Relaxed crystal structures

Na2OsVO6 (P21/c), relaxed in r2SCAN:
{"group": "P2_1/c", "cell": {"a": 5.281, "b": 5.296, "c": 9.177, "beta": 125.13}, "sites": [["Na", "4e", 0.2486, 0.0177, 0.7501], ["Os", "2a", 0, 0, 0], ["V", "2d", 0.5, 0, 0.5], ["O", "4e", 0.1975, 0.2153, 0.4772], ["O", "4e", 0.2624, 0.7204, 0.4772], ["O", "4e", 0.298, 0.0057, 0.2528]]}

K2OsTaO6 (P63/mmc), relaxed in r2SCAN:
{"group": "P6_3/mmc", "cell": {"a": 5.657, "c": 18.582}, "sites": [["K", "2a", 0, 0, 0], ["K", "4f", "1/3", "2/3", 0.1363], ["K", "2d", "1/3", "2/3", 0.75], ["Os", "4e", 0, 0, 0.1805], ["Ta", "4f", "1/3", "2/3", 0.5604], ["O", "6g", 0.5, 0, 0], ["O", "12k", 0.8342, 0.6684, 0.1219], ["O", "6h", 0.1514, 0.3028, 0.25]]}
